Relaxed structures from a DFT study of Mg on Al's site at the coherent twin boundary on (111) in Al3Sc (Pm-3m); a mirror twin

They can include metastable forms, forms that only their symmetry keeps from distorting, and reference structures, such as a clean host or a free molecule. Many lattices were held, and may come from another functional. Learned potentials proposed many of the starting structures, and made any amorphous part.

A periodic cell with the fault and a point defect at one site (125 Al, 1 Mg and 42 Sc atoms), relaxed in r2SCAN:
168
Lattice="8.668 -5.0045 0 0 10.0089 0 0 0 32.944" pbc="T T T"
Sc 5.778 -3.335 1.221
Al 8.667 -3.337 1.227
Al 1.444 -0.833 1.227
Al 4.334 -0.832 1.227
Al 7.222 -0.834 1.227
Sc 2.888 1.668 1.221
Al 5.779 1.666 1.223
Al 1.445 4.171 1.226
Al 4.332 4.171 1.223
Al 7.225 4.171 1.223
Sc 0.001 6.672 1.219
Al 2.889 6.673 1.226
Al 4.335 -2.501 3.587
Al 7.22 -2.501 3.584
Al 2.887 0.002 3.584
Sc 5.778 0.004 3.594
Al 1.444 2.501 3.587
Al 4.329 2.501 3.577
Al 7.233 2.496 3.573
Al 0.001 5.006 3.584
Sc 2.889 5.005 3.588
Al 5.777 5.01 3.577
Sc 8.664 5.004 3.594
Al 1.444 7.505 3.584
Al 5.778 -1.663 5.936
Al 1.44 0.832 5.936
Al 4.331 0.844 5.944
Al 7.232 0.836 5.939
Al 2.887 3.325 5.932
Sc 5.802 3.323 5.906
Al 1.453 5.834 5.939
Al 4.342 5.847 5.932
Al 7.213 5.836 5.944
Al 0.003 8.332 5.939
Sc 2.889 -1.661 5.953
Sc 8.662 -1.671 5.953
Al 8.661 -3.425 8.291
Sc 5.796 -3.289 8.291
Al 4.408 -0.784 8.291
Al 7.161 -0.782 8.291
Sc 2.856 1.63 8.291
Al 5.785 1.586 8.291
Al 1.505 4.192 8.291
Mg 4.321 4.178 8.291
Al 7.297 4.206 8.291
Al 2.901 6.609 8.291
Sc 0.022 6.66 8.291
Al 1.368 9.203 8.291
Sc 2.889 -1.661 10.629
Al 5.778 -1.663 10.646
Sc 8.662 -1.671 10.629
Al 1.44 0.832 10.646
Al 4.331 0.844 10.638
Al 7.232 0.836 10.643
Al 2.887 3.325 10.649
Al 1.453 5.834 10.643
Al 4.342 5.847 10.649
Al 7.213 5.836 10.638
Al 0.003 8.332 10.643
Sc 5.802 3.323 10.676
Al 4.335 -2.501 12.995
Al 7.22 -2.501 12.997
Al 2.887 0.002 12.997
Sc 5.778 0.004 12.987
Al 1.444 2.501 12.995
Al 4.329 2.501 13.005
Al 7.233 2.496 13.009
Al 0.001 5.006 12.998
Sc 2.889 5.005 12.994
Al 5.777 5.01 13.005
Sc 8.664 5.004 12.987
Al 1.444 7.505 12.998
Sc 5.778 -3.335 15.36
Al 8.667 -3.337 15.355
Al 1.444 -0.833 15.355
Al 4.334 -0.832 15.355
Al 7.222 -0.834 15.355
Sc 2.888 1.668 15.36
Al 5.779 1.666 15.359
Al 1.445 4.171 15.356
Al 4.332 4.171 15.358
Al 7.225 4.171 15.359
Sc 0.001 6.672 15.363
Al 2.889 6.673 15.356
Al 7.223 -4.171 17.715
Sc 2.889 -1.668 17.712
Al 5.778 -1.666 17.714
Al 1.443 0.834 17.714
Al 4.334 0.834 17.715
Al 7.221 0.834 17.715
Sc -0.001 3.337 17.712
Al 2.889 3.338 17.715
Sc 5.778 3.337 17.715
Al 1.444 5.839 17.716
Al 4.332 5.838 17.715
Al -0.001 8.343 17.715
Sc 8.667 -5.004 20.079
Al 4.332 -2.501 20.072
Al 7.224 -2.501 20.072
Al 2.888 -0.001 20.072
Sc 5.777 0.001 20.079
Al 8.667 -0.001 20.073
Al 1.442 2.504 20.072
Al 4.334 2.504 20.073
Al 7.22 2.504 20.074
Sc 2.888 5.005 20.081
Al 5.778 5.003 20.073
Al 1.445 7.508 20.073
Sc 5.777 -3.335 22.44
Al 8.667 -3.334 22.421
Al 1.444 -0.834 22.421
Al 4.331 -0.834 22.421
Al 7.223 -0.834 22.421
Sc 2.888 1.669 22.44
Al 5.778 1.671 22.421
Sc 8.667 1.669 22.441
Al 1.442 4.17 22.421
Al 4.334 4.17 22.421
Al 7.221 4.17 22.421
Al 2.888 6.675 22.421
Al 7.297 -4.213 24.763
Sc 2.888 -1.667 24.763
Sc 8.667 -1.667 24.763
Al 5.777 -1.581 24.763
Al 1.369 0.792 24.763
Al 4.408 0.792 24.763
Al 7.147 0.792 24.763
Sc 5.777 3.337 24.763
Al 2.888 3.424 24.763
Al 8.667 3.424 24.763
Al 1.519 5.796 24.763
Al 4.258 5.796 24.763
Sc 5.777 -3.335 27.086
Al 8.667 -3.334 27.105
Al 1.444 -0.834 27.104
Al 4.331 -0.834 27.105
Al 7.223 -0.834 27.104
Sc 2.888 1.669 27.086
Al 5.778 1.671 27.105
Sc 8.667 1.669 27.085
Al 1.442 4.17 27.104
Al 4.334 4.17 27.104
Al 7.221 4.17 27.105
Al 2.888 6.675 27.104
Sc 8.667 -5.004 29.446
Sc 5.777 0.001 29.446
Sc 2.888 5.005 29.445
Al 4.332 -2.501 29.454
Al 7.224 -2.501 29.453
Al 2.888 -0.001 29.453
Al 8.667 -0.001 29.453
Al 1.442 2.504 29.454
Al 4.334 2.504 29.453
Al 7.22 2.504 29.452
Al 5.778 5.003 29.453
Al 1.445 7.508 29.453
Al 7.223 -4.171 31.811
Sc 2.889 -1.668 31.814
Al 5.778 -1.666 31.812
Al 1.443 0.834 31.812
Al 4.334 0.834 31.811
Al 7.221 0.834 31.811
Sc -0.001 3.337 31.814
Al 2.889 3.338 31.811
Sc 5.778 3.337 31.811
Al 1.444 5.839 31.81
Al 4.332 5.838 31.811
Al -0.001 8.343 31.811

A periodic cell with the fault and a point defect at one site (125 Al, 1 Mg and 42 Sc atoms), relaxed in r2SCAN:
168
Lattice="8.668 -5.0045 0 0 10.0089 0 0 0 32.944" pbc="T T T"
Sc 5.78 -3.337 1.222
Al 8.667 -3.335 1.22
Al 4.335 -0.835 1.227
Al 7.222 -0.832 1.226
Sc 2.889 1.668 1.219
Al 5.777 1.667 1.226
Al 1.444 4.171 1.227
Al 4.332 4.17 1.226
Al 7.218 4.167 1.217
Sc 0 6.674 1.222
Al 2.89 6.67 1.226
Al 1.445 9.174 1.22
Al 7.227 -2.506 3.591
Al 2.892 -0.012 3.574
Sc 5.782 -0.003 3.596
Al 8.666 0.006 3.585
Al 1.436 2.511 3.574
Al 4.332 2.501 3.586
Al 7.218 2.5 3.585
Sc 2.888 5.009 3.596
Al 5.774 5.001 3.585
Sc 8.646 4.992 3.556
Al 1.443 7.511 3.591
Al 4.339 7.502 3.585
Al 5.78 -1.67 5.947
Mg 1.444 0.834 5.942
Al 7.221 0.844 5.947
Al 8.666 3.324 5.937
Al 1.443 5.841 5.947
Al 4.341 5.831 5.947
Al 7.212 5.843 5.937
Sc 8.647 -1.631 5.963
Al 4.347 0.831 5.955
Al 2.893 3.349 5.955
Sc 5.78 3.337 5.961
Sc 2.911 8.304 5.963
Sc 5.776 -3.332 8.298
Al 1.381 -0.797 8.31
Al 4.401 -0.788 8.295
Al 7.148 -0.79 8.301
Al 0 1.595 8.31
Al 5.784 1.589 8.3
Sc 2.91 1.68 8.326
Al 1.518 4.205 8.295
Al 4.268 4.215 8.3
Al 7.297 4.213 8.297
Al 2.89 6.585 8.301
Sc 0.002 6.669 8.298
Al 7.226 -4.17 10.637
Sc 2.893 -1.669 10.634
Al 5.78 -1.668 10.642
Al 1.447 0.835 10.65
Al 4.336 0.835 10.648
Al 7.227 0.835 10.642
Sc 0.001 3.34 10.634
Al 2.891 3.338 10.648
Sc 5.779 3.337 10.633
Al 1.445 5.839 10.642
Al 4.337 5.841 10.642
Al 0.002 8.343 10.637
Al 4.336 -2.502 12.996
Al 7.222 -2.503 12.995
Sc -0.001 0 12.989
Al 2.889 0.003 12.998
Sc 5.78 0.001 12.988
Al 1.447 2.501 12.998
Al 4.334 2.502 12.999
Al 7.226 2.502 12.996
Al 0.001 5.007 12.996
Sc 2.891 5.005 12.988
Al 5.78 5.007 12.996
Al 1.443 7.506 12.995
Sc 5.78 -3.336 15.357
Al 1.444 -0.833 15.355
Al 4.336 -0.833 15.354
Al 7.223 -0.833 15.354
Al 0.001 1.667 15.355
Sc 2.89 1.669 15.359
Al 5.779 1.668 15.353
Al 1.446 4.171 15.354
Al 4.334 4.171 15.353
Al 7.225 4.171 15.355
Sc 0.001 6.673 15.357
Al 2.89 6.672 15.354
Al 7.225 -4.171 17.712
Sc 2.89 -1.668 17.71
Al 5.779 -1.667 17.712
Al 1.444 0.833 17.713
Al 4.335 0.834 17.713
Al 7.223 0.834 17.712
Sc 0 3.337 17.71
Al 2.889 3.337 17.713
Sc 5.779 3.336 17.711
Al 1.446 5.838 17.712
Al 4.333 5.838 17.712
Al 0 8.342 17.712
Al 4.332 -2.501 20.07
Al 7.225 -2.502 20.07
Sc 0 0 20.078
Al 2.889 -0.002 20.071
Sc 5.779 0 20.077
Al 1.443 2.503 20.071
Al 4.335 2.503 20.071
Al 7.222 2.503 20.071
Al 0 5.002 20.07
Sc 2.889 5.004 20.077
Al 5.779 5.003 20.071
Al 1.446 7.508 20.07
Sc 5.778 -3.337 22.438
Al 1.446 -0.835 22.419
Al 4.332 -0.835 22.419
Al 7.225 -0.835 22.419
Al 0 1.669 22.419
Sc 2.889 1.668 22.438
Al 5.778 1.669 22.419
Al 1.443 4.169 22.419
Al 4.335 4.169 22.419
Al 7.222 4.169 22.419
Sc -0.001 6.672 22.438
Al 2.889 6.674 22.419
Al 7.298 -4.214 24.761
Sc 2.889 -1.668 24.761
Al 5.778 -1.582 24.761
Al 1.369 0.791 24.761
Al 4.408 0.79 24.761
Al 7.148 0.791 24.761
Sc 0 3.336 24.761
Sc 5.778 3.336 24.761
Al 2.889 3.422 24.761
Al 1.519 5.795 24.761
Al 4.259 5.795 24.761
Al -0.001 8.427 24.761
Sc 5.778 -3.337 27.084
Al 1.445 -0.835 27.102
Al 4.332 -0.835 27.103
Al 7.224 -0.835 27.103
Al 0 1.669 27.102
Sc 2.888 1.668 27.084
Al 5.778 1.669 27.103
Al 1.443 4.169 27.103
Al 4.335 4.169 27.103
Al 7.222 4.169 27.102
Sc -0.001 6.672 27.084
Al 2.888 6.674 27.103
Sc -0.001 0 29.443
Sc 5.778 0 29.445
Sc 2.889 5.004 29.445
Al 7.224 -2.502 29.452
Al 2.888 -0.003 29.452
Al 8.667 -0.002 29.452
Al 1.442 2.503 29.452
Al 4.335 2.503 29.452
Al 7.222 2.503 29.452
Al 5.778 5.003 29.452
Al 1.445 7.507 29.452
Al 4.332 7.507 29.452
Al 5.778 -1.668 31.811
Sc 8.667 -1.667 31.811
Al 1.443 0.833 31.81
Al 4.334 0.833 31.811
Al 7.221 0.833 31.811
Al 2.888 3.337 31.811
Sc 5.777 3.335 31.81
Al 8.667 3.336 31.808
Al 1.445 5.838 31.811
Al 4.332 5.837 31.811
Al 7.223 5.837 31.808
Sc 2.89 8.339 31.811

A periodic cell with the fault and a point defect at one site (125 Al, 1 Mg and 42 Sc atoms), relaxed in r2SCAN:
168
Lattice="8.668 -5.0045 0 0 10.0089 0 0 0 32.944" pbc="T T T"
Sc 5.778 -3.332 1.226
Al 8.663 -3.342 1.226
Al 4.336 -0.827 1.233
Al 7.225 -0.836 1.226
Sc 2.868 1.656 1.189
Al 5.782 1.654 1.218
Al 1.451 4.169 1.233
Al 4.324 4.18 1.218
Al 7.224 4.171 1.229
Sc 0.004 6.67 1.226
Al 2.888 6.675 1.226
Al 1.437 9.174 1.226
Al 4.336 -2.503 3.595
Al 7.227 -2.512 3.595
Sc 0 0 3.603
Al 2.887 -0.011 3.587
Sc 5.801 -0.038 3.604
Al 1.434 2.506 3.587
Mg 4.335 2.503 3.595
Al 7.239 2.497 3.606
Al 0 5.007 3.595
Sc 2.868 5.043 3.604
Al 5.782 5.021 3.606
Al 1.438 7.515 3.595
Al 7.219 0.837 5.95
Al 4.334 5.833 5.95
Al 7.229 -4.167 5.955
Al 5.781 -1.674 5.956
Sc 8.664 -1.665 5.97
Al 1.447 0.835 5.954
Al 4.342 0.825 5.964
Al 2.885 3.348 5.964
Sc 5.799 3.348 6.018
Al 1.441 5.844 5.956
Al 0.005 8.344 5.955
Sc 2.89 8.336 5.97
Al 1.374 -0.79 8.299
Al 4.409 -0.795 8.298
Al 7.15 -0.795 8.299
Al 0.003 1.585 8.299
Al 5.779 1.574 8.303
Sc 2.89 1.668 8.303
Sc 8.665 1.67 8.298
Al 1.516 4.216 8.298
Al 4.252 4.217 8.303
Al 7.31 4.22 8.306
Al 2.886 6.59 8.299
Sc 5.778 6.669 8.298
Al 7.223 -4.17 10.641
Sc 2.89 -1.667 10.625
Al 5.78 -1.671 10.64
Al 1.446 0.835 10.643
Al 4.334 0.834 10.642
Al 7.224 0.834 10.64
Sc 0.001 3.336 10.625
Al 2.889 3.336 10.642
Sc 5.778 3.336 10.619
Al 1.443 5.841 10.64
Al 4.334 5.84 10.64
Al 0 8.341 10.641
Al 4.336 -2.504 12.992
Al 7.22 -2.504 12.992
Sc 0 0 12.986
Al 2.889 0.002 12.992
Sc 5.778 -0.001 12.984
Al 1.446 2.501 12.992
Al 4.333 2.502 12.991
Al 7.224 2.502 12.991
Al 0 5.007 12.992
Sc 2.889 5.005 12.984
Al 5.779 5.006 12.991
Al 1.442 7.505 12.992
Al 5.778 1.667 15.35
Al 4.333 4.17 15.35
Sc 5.778 -3.337 15.353
Al 1.443 -0.834 15.351
Al 4.335 -0.834 15.351
Al 7.222 -0.833 15.35
Al 0 1.666 15.351
Sc 2.889 1.668 15.354
Al 1.445 4.171 15.351
Al 7.224 4.171 15.35
Sc -0.001 6.672 15.353
Al 2.889 6.671 15.35
Al 7.224 -4.171 17.71
Sc 2.889 -1.668 17.707
Al 5.778 -1.667 17.709
Al 1.443 0.833 17.71
Al 4.335 0.833 17.71
Al 7.222 0.833 17.709
Sc 0 3.336 17.707
Al 2.889 3.337 17.71
Sc 5.778 3.336 17.707
Al 1.445 5.838 17.709
Al 4.333 5.838 17.709
Al 0 8.342 17.71
Al 4.333 -2.501 20.068
Al 7.225 -2.501 20.068
Sc 0 0 20.075
Al 2.889 -0.002 20.068
Sc 5.779 0 20.075
Al 1.443 2.503 20.068
Al 4.335 2.503 20.068
Al 7.222 2.503 20.068
Al 0 5.003 20.068
Sc 2.889 5.005 20.075
Al 5.778 5.003 20.068
Al 1.446 7.508 20.068
Sc 5.779 -3.336 22.436
Al 1.446 -0.835 22.417
Al 4.333 -0.835 22.417
Al 7.225 -0.835 22.417
Al 0 1.67 22.417
Sc 2.89 1.668 22.436
Al 5.779 1.67 22.417
Al 1.444 4.17 22.417
Al 4.336 4.17 22.417
Al 7.222 4.17 22.417
Sc 0 6.673 22.436
Al 2.89 6.674 22.417
Al 7.298 -4.214 24.759
Sc 2.89 -1.668 24.759
Al 5.779 -1.582 24.759
Al 1.37 0.791 24.759
Al 4.409 0.791 24.759
Al 7.149 0.791 24.76
Sc 0 3.336 24.759
Sc 5.779 3.336 24.759
Al 2.89 3.423 24.759
Al 1.519 5.796 24.759
Al 4.26 5.796 24.76
Al 0 8.427 24.759
Sc 5.778 -3.337 27.083
Al 1.446 -0.835 27.101
Al 4.332 -0.835 27.101
Al 7.225 -0.835 27.102
Al 0 1.67 27.101
Sc 2.89 1.668 27.081
Al 5.779 1.669 27.101
Al 1.443 4.169 27.101
Al 4.335 4.17 27.101
Al 7.222 4.17 27.101
Sc 0 6.673 27.083
Al 2.889 6.674 27.102
Sc -0.001 0 29.441
Al 2.889 -0.003 29.449
Sc 5.779 -0.001 29.443
Al 1.442 2.503 29.449
Sc 2.889 5.006 29.443
Al 4.332 -2.501 29.451
Al 7.224 -2.502 29.452
Al 4.336 2.503 29.451
Al 7.222 2.503 29.453
Al 0 5.002 29.451
Al 5.778 5.003 29.453
Al 1.445 7.507 29.452
Al 7.224 -4.171 31.811
Sc 2.89 -1.667 31.813
Al 5.78 -1.668 31.811
Al 1.437 0.83 31.801
Al 4.337 0.832 31.805
Al 7.222 0.832 31.812
Sc 0.001 3.336 31.813
Al 2.889 3.34 31.805
Sc 5.779 3.337 31.81
Al 1.446 5.84 31.811
Al 4.332 5.839 31.812
Al -0.001 8.342 31.811

A periodic cell with the fault and a point defect at one site (125 Al, 1 Mg and 42 Sc atoms), relaxed in r2SCAN:
168
Lattice="8.668 -5.0045 0 0 10.0089 0 0 0 32.944" pbc="T T T"
Sc 5.756 -3.298 1.232
Al 1.457 -0.838 1.243
Al 4.33 -0.825 1.235
Al 7.222 -0.834 1.235
Al 0.003 1.681 1.243
Sc 2.889 1.668 1.232
Al 5.775 1.653 1.227
Al 1.451 4.162 1.235
Al 4.32 4.175 1.227
Mg 7.224 4.171 1.236
Sc 0.022 6.634 1.232
Al 2.889 6.671 1.235
Al 4.333 -2.5 3.604
Al 7.22 -2.51 3.598
Sc 0.02 0.012 3.645
Al 2.894 0.007 3.605
Sc 5.779 -0.005 3.61
Al 1.452 2.503 3.605
Al 4.332 2.501 3.603
Al 7.234 2.492 3.613
Al 0.001 5.003 3.604
Sc 2.885 5.007 3.61
Al 5.775 5.019 3.613
Al 1.437 7.508 3.598
Al 7.22 -4.169 5.96
Al 5.777 -1.67 5.955
Sc 8.666 -1.67 5.973
Al 1.451 0.838 5.963
Al 4.333 0.835 5.955
Al 7.225 0.834 5.954
Al 2.89 3.335 5.955
Sc 5.778 3.336 5.977
Al 1.442 5.838 5.955
Al 4.335 5.84 5.954
Al 0 8.337 5.96
Sc 2.887 8.34 5.973
Sc 5.778 -3.336 8.299
Al 1.372 -0.791 8.3
Al 4.409 -0.791 8.298
Al 7.149 -0.792 8.298
Al 0.001 1.583 8.3
Al 5.779 1.581 8.297
Sc 2.89 1.668 8.301
Al 1.519 4.214 8.298
Al 4.259 4.214 8.297
Al 7.298 4.214 8.298
Al 2.889 6.587 8.298
Sc 0 6.672 8.299
Al 7.223 -4.17 10.641
Sc 2.89 -1.668 10.623
Al 5.779 -1.669 10.64
Al 1.446 0.835 10.642
Al 4.334 0.835 10.641
Al 7.225 0.835 10.64
Sc 0.001 3.336 10.623
Al 2.89 3.336 10.641
Sc 5.779 3.336 10.621
Al 1.444 5.839 10.64
Al 4.335 5.84 10.64
Al 0 8.34 10.641
Al 4.336 -2.503 12.99
Al 7.222 -2.503 12.99
Sc 0.001 0 12.983
Al 2.89 0.002 12.99
Sc 5.78 0 12.983
Al 1.447 2.502 12.99
Al 4.333 2.502 12.99
Al 7.225 2.502 12.99
Al 0.001 5.007 12.99
Sc 2.89 5.005 12.983
Al 5.779 5.006 12.99
Al 1.444 7.506 12.99
Al 1.444 -0.833 15.349
Al 4.336 -0.833 15.349
Al 7.223 -0.833 15.349
Al 0.001 1.667 15.349
Al 5.78 1.667 15.349
Al 1.447 4.172 15.349
Al 4.334 4.172 15.349
Al 7.225 4.171 15.349
Al 2.89 6.672 15.349
Sc 5.779 -3.336 15.352
Sc 2.89 1.669 15.352
Sc 0.001 6.673 15.352
Al 7.225 -4.171 17.708
Sc 2.89 -1.668 17.705
Al 5.779 -1.667 17.708
Al 1.444 0.834 17.707
Al 4.336 0.834 17.708
Al 7.223 0.834 17.708
Sc 0.001 3.337 17.705
Al 2.89 3.338 17.708
Sc 5.779 3.337 17.705
Al 1.446 5.838 17.708
Al 4.333 5.838 17.708
Al 0.001 8.342 17.708
Al 4.332 -2.502 20.066
Al 7.225 -2.501 20.066
Sc 0 0 20.073
Al 2.89 -0.002 20.066
Sc 5.779 0 20.073
Al 1.443 2.503 20.066
Al 4.336 2.503 20.066
Al 7.222 2.503 20.066
Al 0 5.003 20.066
Sc 2.889 5.004 20.073
Al 5.779 5.003 20.066
Al 1.446 7.508 20.066
Sc 5.778 -3.337 22.434
Al 1.446 -0.835 22.415
Al 4.332 -0.835 22.415
Al 7.224 -0.835 22.415
Al 0 1.67 22.415
Sc 2.889 1.668 22.434
Al 5.778 1.67 22.415
Al 1.443 4.17 22.415
Al 4.335 4.169 22.415
Al 7.222 4.169 22.415
Sc 0 6.672 22.434
Al 2.889 6.674 22.415
Al 7.297 -4.213 24.757
Sc 2.888 -1.668 24.757
Al 5.778 -1.582 24.758
Al 1.37 0.791 24.757
Al 4.409 0.791 24.757
Al 7.148 0.79 24.757
Sc -0.001 3.336 24.757
Sc 5.779 3.336 24.756
Al 2.889 3.423 24.757
Al 1.518 5.795 24.758
Al 4.259 5.795 24.757
Al 0 8.427 24.757
Sc 5.778 -3.335 27.08
Al 1.446 -0.835 27.101
Al 4.332 -0.836 27.1
Al 7.224 -0.835 27.1
Al -0.001 1.67 27.101
Sc 2.888 1.668 27.078
Al 5.778 1.668 27.097
Al 1.442 4.169 27.1
Al 4.334 4.17 27.097
Al 7.222 4.169 27.099
Sc 0 6.672 27.08
Al 2.889 6.674 27.1
Al 4.332 -2.5 29.45
Sc 0 0 29.439
Al 2.888 -0.002 29.45
Sc 5.779 0.002 29.443
Al 1.442 2.503 29.45
Al 4.329 2.499 29.441
Al 7.224 2.502 29.445
Al 0.001 5.001 29.45
Sc 2.891 5.004 29.443
Al 5.779 5.005 29.445
Al 7.224 -2.501 29.452
Al 1.446 7.507 29.452
Al 7.214 -4.162 31.8
Sc 2.893 -1.671 31.814
Al 5.777 -1.664 31.809
Al 1.443 0.833 31.811
Al 4.329 0.832 31.809
Al 7.223 0.84 31.816
Sc -0.001 3.341 31.814
Al 2.885 3.333 31.809
Sc 5.758 3.324 31.778
Al 1.448 5.835 31.809
Al 4.339 5.836 31.816
Al 0.003 8.329 31.8
